Relaxed point defects in YAlSe3 (P21/c)

Each is one defect in a periodic cell, named by the atoms that it adds and removes. Nearby atoms may have rearranged, and its site needn't be the most stable one. Unless it was free, the lattice is the bulk crystal's, which may come from another functional.

One interstitial Al atom (Al17Se48Y16, charge +3), relaxed in r2SCAN:
81
Lattice="13.5742 0 -0.0001 2.3003 12.0705 -6.7661 -2.3003 12.0705 6.7661" pbc="T T T"
Al 14.887 10.091 -5.632
Se 3.133 14.215 -5.523
Se 13.629 12.052 -5.446
Y 5.43 12.616 -5.324
Al 9.38 10.08 -5.17
Se 3.562 10.268 -4.769
Y 11.757 13.895 -4.799
Se 9.96 16.125 -4.185
Se 9.712 12.117 -4.048
Se 9.486 8.134 -3.804
Se 6.025 15.636 -3.204
Se 6.197 11.908 -2.676
Se 5.874 7.915 -2.541
Y 4.247 17.776 -2.268
Se 12.488 6.031 -2.191
Al 13.728 8.005 -2.23
Se 2.106 15.965 -2.216
Al 13.722 20.124 -2.209
Se 2.056 3.848 -2.11
Y 4.097 10.203 -1.985
Se 12.337 14.01 -1.993
Se 12.494 18.129 -2.033
Al 8.18 7.983 -1.782
Al 8.191 20.012 -1.817
Y 4.252 5.603 -1.673
Al 6.553 13.941 -1.567
Y 10.611 4.225 -1.387
Se 2.404 7.874 -1.366
Y 10.525 11.747 -1.354
Y 10.576 16.295 -1.436
Se 2.128 12.031 -1.272
Al 1.031 14.083 -1.307
Se 2.403 19.958 -1.334
Se 12.604 9.853 -1.245
Se 8.762 1.951 -0.819
Se 8.817 14.029 -0.785
Se 8.497 5.926 -0.686
Se 8.372 17.926 -0.727
Se 8.65 9.769 -0.254
Se 8.693 21.659 -0.132
Se 4.849 2.575 0.105
Se 5.073 14.144 0.357
Se 4.507 17.716 0.668
Se 4.812 10.072 0.779
Se 4.812 22.314 0.77
Se 5.075 6.239 0.898
Al 12.533 10.069 1.125
Se 1.185 14.601 1.159
Se 11.591 12.216 1.289
Se 11.127 4.172 1.397
Y 2.931 7.955 1.424
Y 3.119 12.262 1.377
Se 11.101 16.246 1.351
Y 3.043 20.22 1.438
Al 7.108 10.091 1.569
Al 2.66 16.467 1.613
Al 5.642 15.904 1.825
Al 5.386 4.117 1.89
Se 1.015 6.055 1.903
Y 9.328 18.665 1.876
Y 9.309 6.443 2.007
Se 1.202 10.195 2.009
Y 9.503 13.851 1.995
Al -0.204 4.057 2.168
Se 11.49 8.223 2.186
Se 1.06 18.112 2.192
Se 11.66 20.223 2.159
Al -0.387 16.17 2.343
Se 7.8 16.203 2.559
Se 7.44 12.129 2.69
Se 7.493 8.374 3.199
Se 3.981 15.897 3.635
Se 3.853 11.983 4.088
Se 3.592 8.039 4.219
Y 1.74 10.253 4.793
Se 9.966 13.942 4.791
Al 4.186 13.979 5.245
Y 8.14 11.617 5.389
Se 10.419 9.969 5.536
Se -0.064 12.126 5.515
Al -1.393 14.044 5.647

One interstitial Al atom (Al17Se48Y16, charge +2, atomic moments summing to 0.6 μB), loosely relaxed in r2SCAN:
81
Lattice="13.5742 0 -0.0001 2.3003 12.0705 -6.7661 -2.3003 12.0705 6.7661" pbc="T T T"
Al 14.894 10.092 -5.63
Se 3.13 14.217 -5.521
Se 13.64 12.059 -5.436
Y 5.415 12.604 -5.309
Al 9.379 10.079 -5.175
Se 3.558 10.251 -4.761
Y 11.754 13.895 -4.794
Se 9.948 16.117 -4.177
Se 9.716 12.11 -4.044
Se 9.49 8.132 -3.808
Se 6.013 15.641 -3.193
Se 6.177 11.91 -2.664
Se 5.88 7.917 -2.539
Y 4.256 17.832 -2.292
Se 12.492 6.022 -2.188
Al 13.732 8 -2.235
Se 2.111 15.996 -2.218
Al 13.729 20.121 -2.208
Se 2.064 3.836 -2.116
Y 4.074 10.185 -1.964
Se 12.334 14.016 -1.991
Se 12.493 18.127 -2.022
Al 8.178 7.985 -1.785
Al 8.201 20.029 -1.813
Y 4.243 5.621 -1.677
Al 6.526 13.942 -1.553
Y 10.613 4.214 -1.382
Se 2.398 7.865 -1.371
Y 10.523 11.758 -1.351
Y 10.574 16.29 -1.433
Se 12.59 9.842 -1.255
Se 2.107 12.044 -1.315
Al 1.043 14.108 -1.316
Se 2.405 19.983 -1.339
Se 8.76 1.955 -0.808
Se 8.803 14.031 -0.782
Se 8.518 5.933 -0.685
Se 8.383 17.939 -0.723
Se 8.666 9.768 -0.259
Se 8.704 21.677 -0.131
Se 4.844 2.55 0.133
Se 5.063 14.13 0.383
Se 4.506 17.721 0.633
Se 4.845 10.055 0.761
Se 4.816 22.321 0.771
Se 5.075 6.234 0.905
Al 12.521 10.055 1.117
Se 1.186 14.578 1.161
Y 3.098 12.191 1.324
Se 11.577 12.205 1.292
Se 11.127 4.165 1.401
Y 2.934 7.976 1.432
Se 11.109 16.24 1.355
Y 3.057 20.217 1.436
Al 7.122 10.082 1.572
Al 2.678 16.439 1.604
Al 5.613 15.918 1.822
Al 5.367 4.115 1.896
Se 1.021 6.052 1.863
Y 9.329 18.649 1.885
Y 9.302 6.422 2.015
Se 1.17 10.179 2.024
Y 9.496 13.855 1.993
Al -0.193 4.074 2.171
Se 11.475 8.214 2.184
Se 1.074 18.094 2.176
Se 11.65 20.223 2.153
Al -0.366 16.152 2.335
Se 7.782 16.198 2.561
Se 7.457 12.12 2.701
Se 7.507 8.361 3.201
Se 3.982 15.933 3.663
Se 3.84 12.037 4.052
Se 3.614 8.078 4.226
Y 1.782 10.271 4.778
Se 9.983 13.946 4.786
Al 4.177 14.007 5.245
Y 8.15 11.645 5.403
Se 10.397 9.956 5.536
Se -0.072 12.102 5.534
Al -1.374 14.035 5.65

Se in place of one Y atom (Al16Se49Y15, charge +1), relaxed in r2SCAN:
80
Lattice="13.5742 0 -0.0001 2.3003 12.0705 -6.7661 -2.3003 12.0705 6.7661" pbc="T T T"
Al 14.884 10.11 -5.65
Se 5.352 12.29 -5.56
Se 3.236 14.056 -5.509
Se 13.716 12.12 -5.428
Al 9.382 10.147 -5.202
Se 3.61 10.212 -4.823
Y 11.769 13.906 -4.757
Se 13.788 8.278 -4.599
Al 2.243 16.048 -4.501
Se 9.925 16.101 -4.17
Se 9.711 12.149 -4.046
Se 9.67 8.262 -3.77
Se 6.182 15.957 -2.976
Se 6.129 12.11 -2.867
Se 5.93 8.009 -2.608
Al 13.736 8.059 -2.229
Al 13.695 20.094 -2.243
Se 12.587 6.017 -2.056
Se 2.156 15.881 -2.142
Y 4.221 5.725 -2.045
Y 4.187 10.293 -1.983
Se 12.34 13.997 -1.968
Y 4.199 17.795 -2.028
Se 12.579 18.038 -2.034
Al 8.231 8.059 -1.845
Al 8.252 20.106 -1.844
Al 6.471 14.064 -1.565
Y 10.612 4.231 -1.382
Se 2.422 7.994 -1.419
Y 10.579 16.27 -1.382
Se 2.378 20.029 -1.401
Y 10.51 11.779 -1.335
Se 2.158 12.01 -1.328
Se 12.566 9.863 -1.221
Al 1.002 2.021 -1.124
Al 1.014 14.053 -1.135
Se 8.76 1.993 -0.752
Se 8.766 14.041 -0.773
Se 8.632 6.064 -0.659
Se 8.607 18.113 -0.657
Se 8.478 9.953 -0.41
Se 8.529 21.956 -0.342
Se 4.789 2.232 0.292
Se 5.014 14.26 0.35
Se 4.979 5.982 0.658
Se 4.967 18.105 0.684
Se 4.786 10.09 0.789
Se 4.725 22.243 0.793
Al 12.543 10.066 1.143
Se 0.995 14.287 1.229
Se 11.259 4.076 1.396
Y 2.993 7.832 1.362
Se 11.424 12.119 1.359
Y 3.068 12.389 1.352
Se 11.171 16.19 1.404
Y 2.969 19.893 1.389
Al 7.086 10.083 1.551
Al 5.309 3.992 1.887
Al 5.35 16.087 1.869
Se 1.027 6.038 2.022
Se 1.224 10.135 1.981
Y 9.436 13.902 1.997
Se 0.987 18.152 2.043
Y 9.374 18.457 2.039
Y 9.373 6.314 2.056
Se 11.426 8.229 2.157
Al -0.164 16.102 2.236
Se 7.644 16.152 2.617
Se 7.433 12.093 2.726
Se 7.427 8.235 3.03
Se 3.832 15.859 3.743
Se 3.651 7.989 4.149
Se 3.821 12.024 4.066
Se -0.171 15.895 4.609
Y 1.876 10.169 4.725
Se 10.044 13.989 4.788
Al 4.161 14.021 5.259
Y 8.181 11.77 5.428
Se 10.288 9.88 5.523
Se -0.109 12.013 5.554

Se in place of one Y atom (Al16Se49Y15, charge -1), loosely relaxed in r2SCAN:
80
Lattice="13.5742 0 -0.0001 2.3003 12.0705 -6.7661 -2.3003 12.0705 6.7661" pbc="T T T"
Se 13.674 12.052 -5.449
Se 3.325 14.176 -5.374
Se 5.861 12.165 -5.304
Al 9.388 10.144 -5.181
Y 11.804 13.915 -4.8
Se 3.371 9.912 -4.683
Se 13.604 8.215 -4.592
Se 9.98 16.15 -4.192
Se 9.689 12.191 -4.09
Se 9.706 8.321 -3.664
Se 6.254 15.905 -3.203
Se 6.193 11.925 -2.777
Se 5.867 7.889 -2.568
Al 13.736 7.989 -2.229
Se 2.008 15.989 -2.154
Al 13.735 20.088 -2.232
Se 1.964 3.857 -2.108
Se 12.502 18.093 -2.072
Se 12.494 6 -2.029
Y 4.023 10.169 -2.012
Se 12.321 13.95 -2.004
Y 4.28 17.671 -2.002
Y 4.355 5.397 -1.81
Al 8.148 7.992 -1.841
Al 6.588 14.05 -1.762
Al 8.187 20.102 -1.834
Y 10.63 4.147 -1.37
Se 2.38 7.83 -1.364
Y 10.483 11.685 -1.386
Y 10.598 16.257 -1.408
Se 2.392 19.965 -1.381
Se 12.642 9.864 -1.215
Se 2.258 12.107 -1.22
Al 0.998 14.077 -1.162
Se 12.628 21.94 -1.221
Al 1.041 1.981 -0.942
Se 8.809 1.954 -0.798
Se 8.802 14.008 -0.797
Se 8.556 5.946 -0.723
Se 8.594 18.081 -0.68
Se 8.527 9.806 -0.314
Se 8.528 21.928 -0.314
Se 4.923 2.941 -0.203
Se 5.002 14.471 0.014
Se 5.029 18.271 0.69
Se 5.09 6.396 0.792
Se 4.738 10.212 0.788
Se 4.705 22.168 0.917
Al 12.601 10.08 1.154
Se 0.814 14.176 1.214
Al 12.514 22.058 1.155
Se 11.34 12.058 1.308
Se 11.205 4.148 1.4
Y 2.894 7.96 1.43
Se 11.141 16.186 1.387
Al 7.01 10.108 1.548
Y 3.204 12.666 1.485
Y 2.786 19.849 1.45
Al 5.438 4.256 1.703
Al 5.427 16.161 1.654
Y 9.338 6.391 1.995
Se 1.238 10.281 2.021
Y 9.463 13.889 2.006
Y 9.281 18.4 2.049
Se 1.047 6.063 2.101
Al -0.086 3.986 2.216
Se 11.475 8.233 2.164
Se 1.007 18.005 2.238
Al -0.216 16.025 2.3
Se 7.628 16.098 2.611
Se 7.38 12.153 2.683
Se 7.447 8.344 3.115
Se 3.768 15.579 3.267
Se 3.595 8.013 4.211
Se 3.882 11.974 4.168
Y 1.766 10.26 4.804
Se 10.083 13.928 4.804
Al 4.261 14.116 5.11
Y 8.209 11.717 5.384
Se 0.032 12.096 5.612

Se in place of one Y atom (Al16Se49Y15, charge -3), loosely relaxed in r2SCAN:
80
Lattice="13.5742 0 -0.0001 2.3003 12.0705 -6.7661 -2.3003 12.0705 6.7661" pbc="T T T"
Al 14.913 10.054 -5.557
Se 3.414 14.182 -5.566
Se 13.708 12.095 -5.475
Al 9.219 10.102 -5.259
Se 3.54 10.127 -4.768
Y 11.81 13.939 -4.795
Se 13.684 8.266 -4.564
Se 9.974 16.2 -4.252
Se 9.726 12.177 -4.222
Se 9.746 8.421 -3.566
Se 5.983 12.592 -3.229
Se 6.291 16.208 -3.055
Se 5.848 7.789 -2.58
Se 2.16 15.842 -2.3
Al 13.757 8.071 -2.189
Se 12.55 18.085 -2.236
Y 4.371 10.338 -2.074
Y 4.139 17.844 -2.117
Se 12.478 6.076 -2.022
Se 12.309 13.943 -2.026
Y 4.274 5.396 -1.856
Al 8.117 7.844 -1.868
Se 7.171 11.014 -1.849
Al 8.095 20.09 -1.789
Al 6.53 14.289 -1.676
Y 10.076 11.476 -1.506
Y 10.641 16.29 -1.466
Y 10.649 4.134 -1.425
Se 2.446 7.964 -1.431
Se 2.339 20.038 -1.386
Se 12.566 9.925 -1.253
Se 2.264 12.029 -1.279
Al 1.013 14.028 -1.249
Se 12.527 21.889 -1.166
Se 8.801 14.096 -0.887
Se 8.782 1.957 -0.804
Se 8.461 5.748 -0.816
Se 8.623 18.089 -0.658
Se 8.543 21.868 -0.256
Se 4.826 2.79 -0.078
Se 8.71 9.225 0.06
Se 5.06 14.314 0.217
Se 4.984 18.17 0.585
Se 5.071 6.345 0.724
Se 4.718 10.152 0.807
Se 4.673 22.156 0.847
Al 12.579 10.156 1.116
Se 11.198 12.059 1.097
Se 0.858 14.233 1.134
Se 11.191 4.185 1.34
Se 11.151 16.244 1.349
Y 2.879 7.95 1.356
Y 3.073 12.521 1.43
Y 2.912 19.957 1.409
Al 6.97 10.009 1.605
Al 5.39 4.243 1.727
Al 5.366 16.147 1.695
Y 9.286 6.532 1.829
Se 0.993 6.058 1.949
Y 9.425 13.932 1.936
Se 1.235 10.237 1.989
Y 9.304 18.493 2.047
Al -0.074 3.922 2.05
Se 11.52 8.276 2.163
Al -0.177 16.098 2.219
Se 1.062 18.064 2.151
Se 7.436 12.078 2.646
Se 7.618 16.162 2.567
Se 7.395 8.297 3.212
Se 3.769 15.704 3.413
Se 3.849 12.019 4.134
Se 3.539 8.09 4.156
Al 11.394 8.061 4.516
Se -0.38 15.967 4.574
Se -0.345 12.093 4.702
Se 9.998 13.935 4.732
Y 1.68 10.392 4.902
Al 4.206 14.125 5.163
Y 8.157 11.713 5.386
Al -1.26 13.982 5.632

Se in place of one Y atom (Al16Se49Y15, charge -5), loosely relaxed in r2SCAN:
80
Lattice="13.5742 0 -0.0001 2.3003 12.0705 -6.7661 -2.3003 12.0705 6.7661" pbc="T T T"
Al 14.9 10.039 -5.545
Se 13.696 12.091 -5.507
Al 9.235 10.075 -5.261
Se 3.517 10.068 -4.784
Y 11.767 13.892 -4.766
Se 13.623 8.289 -4.527
Se 9.969 16.193 -4.27
Se 9.706 12.087 -4.089
Se 9.703 8.296 -3.665
Se 5.486 12.759 -3.493
Se 6.427 16.116 -2.893
Se 5.899 7.958 -2.544
Se 2.172 15.846 -2.335
Se 12.587 18.078 -2.257
Al 13.733 8.021 -2.156
Al 13.763 20.102 -2.212
Y 4.527 10.626 -2.142
Y 4.286 17.733 -2.144
Se 12.457 6.017 -2.006
Se 12.328 13.963 -2.017
Al 8.175 7.748 -1.858
Al 8.167 20.187 -1.907
Y 4.273 5.489 -1.821
Al 6.526 13.753 -1.702
Y 10.651 16.323 -1.497
Y 10.609 4.078 -1.427
Se 2.409 7.914 -1.421
Se 2.408 19.988 -1.376
Y 10.021 11.482 -1.325
Se 2.144 11.959 -1.302
Al 1.041 14.034 -1.281
Se 12.531 9.876 -1.229
Se 12.493 21.803 -1.143
Se 7.178 11.356 -1.032
Se 8.852 14.193 -0.892
Se 8.752 1.894 -0.786
Se 8.399 5.633 -0.831
Se 8.747 18.237 -0.689
Se 8.487 21.971 -0.334
Se 4.811 2.836 -0.065
Se 8.95 8.943 0.093
Se 4.996 14.281 0.194
Se 4.997 18.146 0.584
Se 5.074 6.352 0.787
Se 4.659 10.122 0.793
Se 4.7 22.17 0.825
Se 1.032 2.183 1.106
Al 12.558 10.103 1.132
Se 0.918 14.282 1.106
Al 7.074 10.23 1.207
Se 11.227 12.042 1.201
Se 11.137 4.169 1.336
Y 2.873 7.957 1.345
Y 3.058 12.441 1.348
Se 11.194 16.245 1.329
Y 2.959 19.984 1.423
Al 5.351 16.102 1.66
Al 5.328 4.234 1.822
Y 9.253 6.56 1.818
Y 9.417 13.949 1.897
Al -0.124 3.958 2.017
Se 1.02 6.048 1.974
Se 1.204 10.216 1.999
Y 9.329 18.434 2.043
Se 11.581 8.214 2.206
Al -0.126 16.129 2.186
Se 1.073 18.121 2.16
Se 7.616 16.145 2.542
Se 7.431 12.132 2.646
Se 7.404 8.495 3.074
Se 3.822 15.852 3.474
Se 3.566 8.082 4.146
Se 3.757 12.114 4.1
Se -0.32 15.947 4.526
Se 9.984 13.925 4.688
Se -0.389 12.034 4.818
Y 1.679 10.382 4.887
Al 4.179 14.193 5.159
Y 8.174 11.671 5.328
Al -1.295 14.005 5.572

Se in place of one Y atom (Al16Se49Y15, charge -2, atomic moments summing to 0.6 μB), loosely relaxed in r2SCAN:
80
Lattice="13.5742 0 -0.0001 2.3003 12.0705 -6.7661 -2.3003 12.0705 6.7661" pbc="T T T"
Se 13.677 12.088 -5.581
Al 14.935 10.091 -5.543
Se 3.371 14.17 -5.547
Al 9.213 10.108 -5.223
Se 3.554 10.124 -4.75
Y 11.805 13.941 -4.823
Se 13.706 8.276 -4.61
Se 10 16.228 -4.258
Se 9.714 12.196 -4.224
Se 9.764 8.442 -3.533
Se 5.996 12.574 -3.216
Se 6.289 16.193 -3.071
Se 5.847 7.776 -2.56
Se 2.092 15.877 -2.295
Al 13.776 8.058 -2.221
Se 12.485 18.181 -2.197
Se 12.568 6.02 -2.083
Y 4.388 10.324 -2.062
Se 12.305 13.914 -2.052
Y 4.161 17.78 -2.084
Al 8.116 7.856 -1.856
Y 4.266 5.386 -1.81
Se 7.187 11.003 -1.834
Al 8.108 20.098 -1.777
Al 6.541 14.288 -1.681
Y 10.1 11.466 -1.519
Y 10.656 16.277 -1.477
Y 10.654 4.157 -1.436
Se 2.45 7.941 -1.422
Se 2.356 19.976 -1.367
Se 12.591 9.915 -1.273
Se 2.276 12.017 -1.307
Al 1.01 14.006 -1.28
Se 8.811 14.093 -0.905
Se 8.79 1.935 -0.839
Se 8.48 5.761 -0.809
Se 8.622 18.076 -0.684
Se 8.528 21.866 -0.233
Se 4.843 2.834 -0.041
Se 8.707 9.22 0.091
Se 5.012 14.398 0.163
Se 5.01 18.214 0.606
Se 5.115 6.395 0.76
Se 4.71 10.151 0.819
Se 4.667 22.137 0.869
Al 12.594 10.144 1.09
Se 11.176 12.023 1.118
Se 0.862 14.206 1.099
Se 11.17 4.214 1.338
Se 11.155 16.244 1.334
Y 2.867 7.955 1.36
Y 3.102 12.53 1.383
Y 2.893 19.92 1.444
Al 6.967 10.079 1.595
Al 5.418 4.286 1.749
Al 5.381 16.181 1.701
Y 9.256 6.59 1.832
Y 9.427 13.946 1.898
Se 1.032 6.03 1.967
Se 1.23 10.262 2.017
Y 9.308 18.505 2.02
Al -0.107 3.935 2.059
Se 11.562 8.241 2.125
Al -0.181 16.047 2.191
Se 1.025 18.036 2.223
Se 7.331 12.192 2.589
Se 7.635 16.18 2.552
Se 7.488 8.5 3.329
Se 3.787 15.752 3.425
Se 3.553 8.069 4.159
Se 3.665 12.115 4.162
Al 11.45 8.065 4.473
Se -0.241 15.69 4.532
Se 9.941 13.913 4.709
Y 1.733 10.267 4.927
Se -0.629 11.826 4.868
Al 4.215 14.193 5.184
Y 8.084 11.639 5.288
Se 10.479 9.999 5.547
Al -1.4 13.925 5.675

Se in place of one Y atom (Al16Se49Y15, charge -4, atomic moments summing to 0.6 μB), loosely relaxed in r2SCAN:
80
Lattice="13.5742 0 -0.0001 2.3003 12.0705 -6.7661 -2.3003 12.0705 6.7661" pbc="T T T"
Al 14.893 10.04 -5.574
Se 3.365 14.152 -5.574
Se 13.667 12.07 -5.545
Al 9.225 10.104 -5.269
Se 3.507 10.072 -4.777
Y 11.784 13.901 -4.792
Se 13.65 8.275 -4.555
Se 9.989 16.208 -4.27
Se 9.684 12.142 -4.137
Se 9.724 8.369 -3.631
Se 5.558 12.684 -3.415
Se 6.402 16.107 -2.919
Se 5.889 7.919 -2.548
Se 2.165 15.835 -2.295
Se 12.575 18.092 -2.269
Al 13.742 8.049 -2.182
Al 13.755 20.114 -2.245
Y 4.396 10.465 -2.092
Y 4.252 17.748 -2.114
Se 12.475 6.044 -2.022
Se 12.312 13.95 -2.026
Al 8.169 7.787 -1.869
Al 8.159 20.175 -1.889
Y 4.285 5.455 -1.815
Al 6.525 13.918 -1.668
Y 10.66 16.322 -1.49
Y 10.645 4.096 -1.422
Se 2.427 7.952 -1.423
Y 10.023 11.494 -1.393
Se 2.394 19.983 -1.382
Se 12.53 9.896 -1.254
Se 7.092 11.355 -1.274
Se 2.151 11.981 -1.287
Al 1.005 14.034 -1.246
Se 12.526 21.841 -1.176
Se 8.847 14.183 -0.875
Se 8.779 1.907 -0.814
Se 8.45 5.692 -0.82
Se 8.727 18.208 -0.697
Se 8.496 21.951 -0.318
Se 4.83 2.812 -0.058
Se 8.873 9.059 0.075
Se 4.993 14.302 0.203
Se 5.008 18.158 0.601
Se 5.085 6.345 0.789
Se 4.649 10.11 0.808
Se 4.682 22.165 0.837
Al 12.567 10.116 1.109
Se 0.886 14.259 1.141
Al 7.019 10.222 1.247
Se 11.217 12.037 1.158
Se 11.171 4.158 1.342
Se 11.196 16.267 1.337
Y 2.862 7.925 1.36
Y 3.048 12.46 1.38
Y 2.943 19.965 1.419
Al 5.368 16.117 1.685
Al 5.364 4.224 1.805
Y 9.244 6.594 1.829
Y 9.46 13.965 1.914
Se 1.044 5.986 1.966
Se 1.215 10.207 1.99
Y 9.313 18.462 2.038
Al -0.104 3.898 2.059
Se 11.586 8.214 2.167
Al -0.144 16.115 2.235
Se 1.077 18.093 2.189
Se 7.42 12.169 2.571
Se 7.631 16.154 2.553
Se 7.409 8.531 3.107
Se 3.819 15.821 3.475
Se 3.564 8.065 4.148
Se 3.79 12.083 4.108
Se -0.338 15.943 4.585
Se 10.006 13.914 4.715
Se -0.36 12.039 4.766
Y 1.695 10.364 4.887
Al 4.201 14.17 5.163
Y 8.151 11.648 5.281
Al -1.262 13.963 5.623

Se in place of one Al atom (Al15Se49Y16, charge +1), relaxed in r2SCAN:
80
Lattice="13.5742 0 -0.0001 2.3003 12.0705 -6.7661 -2.3003 12.0705 6.7661" pbc="T T T"
Al 14.86 10.066 -5.606
Se 3.199 14 -5.561
Se 13.685 12.094 -5.434
Y 5.506 12.331 -5.404
Al 9.391 10.077 -5.203
Se 3.54 10.172 -4.777
Y 11.7 13.876 -4.824
Se 13.742 8.233 -4.589
Se 9.918 16.142 -4.159
Se 9.672 12.112 -4.06
Se 9.748 8.276 -3.674
Se 6.102 15.856 -3.097
Se 6.133 12.033 -2.674
Se 5.924 8.008 -2.581
Al 13.701 8.02 -2.226
Se 2.296 15.83 -2.159
Al 13.725 20.084 -2.219
Se 12.635 18.01 -2.093
Y 4.217 5.705 -2.042
Se 12.573 5.968 -2.043
Y 4.118 10.224 -2.01
Se 12.307 13.994 -2.036
Y 4.369 17.862 -1.922
Al 8.222 8.021 -1.832
Al 8.263 20.108 -1.812
Al 6.506 14.063 -1.543
Y 10.568 4.2 -1.415
Se 2.376 7.937 -1.374
Y 10.484 11.733 -1.373
Y 10.606 16.303 -1.4
Se 2.397 20.015 -1.358
Se 2.118 11.974 -1.333
Se 12.584 9.859 -1.218
Al 0.939 13.973 -1.221
Se 12.595 21.907 -1.201
Se 8.782 1.943 -0.825
Se 8.796 14.056 -0.796
Se 8.537 5.989 -0.695
Se 8.573 18.073 -0.676
Se 8.599 9.826 -0.3
Se 8.591 21.923 -0.303
Se 4.993 2.233 0.302
Se 4.977 14.331 0.292
Se 4.912 6.028 0.681
Se 4.803 10.15 0.765
Se 5 18.176 0.761
Se 4.813 22.109 0.765
Al 12.563 10.099 1.141
Se 1.138 14.482 1.073
Se 11.491 12.182 1.286
Y 3.059 12.415 1.34
Se 10.993 4.112 1.362
Y 3.074 7.952 1.365
Se 11.178 16.191 1.388
Y 2.94 19.949 1.422
Al 7.095 10.088 1.554
Al 5.352 4.029 1.844
Al 5.353 16.112 1.85
Y 9.336 6.379 1.997
Se 1.238 10.143 1.988
Y 9.46 13.893 1.977
Y 9.344 18.432 2.039
Se 0.963 18.189 2.079
Se 0.016 4.1 2.207
Se 11.414 8.293 2.181
Al -0.166 16.137 2.217
Se 0.879 6.367 2.284
Se 7.643 16.121 2.578
Se 7.432 12.112 2.693
Se 7.426 8.269 3.068
Se 3.834 15.873 3.694
Se 3.814 12.04 4.037
Se 3.681 8.042 4.158
Se -0.138 15.838 4.579
Y 1.825 10.227 4.774
Se 10.03 13.977 4.766
Al 4.193 14.052 5.197
Y 8.211 11.723 5.392
Se -0.15 11.976 5.463
Al -1.291 14.014 5.563

Y in place of one Se atom (Al16Se47Y17, charge +1), loosely relaxed in r2SCAN:
80
Lattice="13.5742 0 -0.0001 2.3003 12.0705 -6.7661 -2.3003 12.0705 6.7661" pbc="T T T"
Al 14.835 10.061 -5.589
Se 13.777 12.145 -5.404
Y 5.31 12.462 -5.399
Se 3.308 14.395 -5.351
Al 9.365 10.044 -5.246
Se 3.536 10.131 -4.819
Y 11.75 13.902 -4.744
Se 13.625 8.283 -4.585
Se 9.93 16.134 -4.133
Se 9.788 12.012 -4.05
Se 9.52 8.091 -3.862
Al 2.232 16.212 -3.861
Se 6.178 15.797 -3.092
Se 6.184 11.994 -2.746
Se 5.922 7.981 -2.598
Y 4.533 17.975 -2.478
Al 13.671 8.018 -2.229
Al 13.714 20.098 -2.213
Se 2.149 3.811 -2.122
Y 4.208 5.71 -2.016
Se 12.566 5.96 -2.048
Y 4.113 10.267 -2.031
Se 12.235 13.966 -1.969
Se 12.836 17.882 -1.913
Al 8.283 20.134 -1.873
Al 8.225 8.013 -1.828
Al 1.082 14.168 -1.684
Se 2.389 7.969 -1.514
Al 6.5 13.984 -1.549
Se 2.086 12.014 -1.427
Y 10.529 16.219 -1.353
Se 2.401 19.908 -1.417
Y 10.642 4.18 -1.276
Y 10.496 11.756 -1.331
Se 12.509 9.806 -1.191
Se 12.501 21.833 -1.185
Al 0.97 2.059 -0.95
Se 8.775 1.977 -0.756
Se 8.761 14.028 -0.728
Se 8.554 18.108 -0.687
Se 8.633 6.019 -0.627
Y 1.746 16.91 -0.644
Se 8.559 21.955 -0.357
Se 8.556 9.854 -0.347
Se 5.012 2.22 0.308
Se 5.045 14.134 0.352
Se 4.483 17.748 0.403
Se 4.989 6.084 0.655
Se 4.785 10.167 0.736
Se 4.77 22.198 0.744
Se 1.105 14.601 0.952
Al 12.501 10.074 1.166
Y 2.941 12.396 1.243
Y 2.952 7.969 1.256
Se 11.46 12.163 1.356
Se 11.134 16.155 1.425
Y 3.019 20.008 1.407
Se 11.293 4.086 1.544
Al 7.082 10.027 1.546
Al 5.359 4.05 1.79
Se 1.097 6.075 1.786
Al 5.332 15.994 1.82
Se 0.917 18.166 1.926
Y 9.442 6.24 2.036
Se 1.181 10.191 1.979
Y 9.415 13.861 2.059
Y 9.317 18.394 2.06
Se 11.431 8.212 2.198
Al -0.218 16.075 2.298
Se 7.588 16.125 2.648
Se 7.458 12.012 2.762
Se 7.456 8.158 3.009
Se 3.879 15.959 3.725
Se 3.721 8.25 4.03
Se 3.747 12.14 3.97
Y 1.784 10.336 4.76
Se 10.047 14.001 4.837
Al 4.19 14.094 5.201
Y 8.217 11.778 5.476
Se -0.226 12.06 5.48
